Relaxed crystal structures

AgFe2InTe4 (I-42m), relaxed in r2SCAN+rVV10:
{"group": "I-42m", "cell": {"a": 6.206, "c": 12.614}, "sites": [["Ag", "2a", 0, 0, 0], ["Fe", "4d", 0, 0.5, 0.25], ["In", "2b", 0, 0, 0.5], ["Te", "8i", 0.2532, 0.2532, 0.3647]]}

AgFe2AlTe4 (I-42m), relaxed in r2SCAN+rVV10:
{"group": "I-42m", "cell": {"a": 6.145, "c": 12.253}, "sites": [["Ag", "2a", 0, 0, 0], ["Fe", "4d", 0, 0.5, 0.25], ["Al", "2b", 0, 0, 0.5], ["Te", "8i", 0.2404, 0.2404, 0.3706]]}

Fe2AuGaTe4 (I-42m), relaxed in r2SCAN+rVV10:
{"group": "I-42m", "cell": {"a": 6.102, "c": 12.183}, "sites": [["Au", "2a", 0, 0, 0], ["Fe", "4d", 0, 0.5, 0.25], ["Ga", "2b", 0, 0, 0.5], ["Te", "8i", 0.2438, 0.2438, 0.3706]]}

BeFeTe2 (P-4m2), relaxed in r2SCAN+rVV10:
{"group": "P-4m2", "cell": {"a": 4.035, "c": 6.098}, "sites": [["Fe", "1a", 0, 0, 0], ["Be", "1c", 0.5, 0.5, 0.5], ["Te", "2g", 0, 0.5, 0.2717]]}

CuFe2GaTe4 (I-42m), relaxed in HSE06:
{"group": "I-42m", "cell": {"a": 6.078, "c": 12.404}, "sites": [["Cu", "2a", 0, 0, 0], ["Fe", "4d", 0, 0.5, 0.25], ["Ga", "2b", 0, 0, 0.5], ["Te", "8i", 0.2523, 0.2523, 0.3786]]}
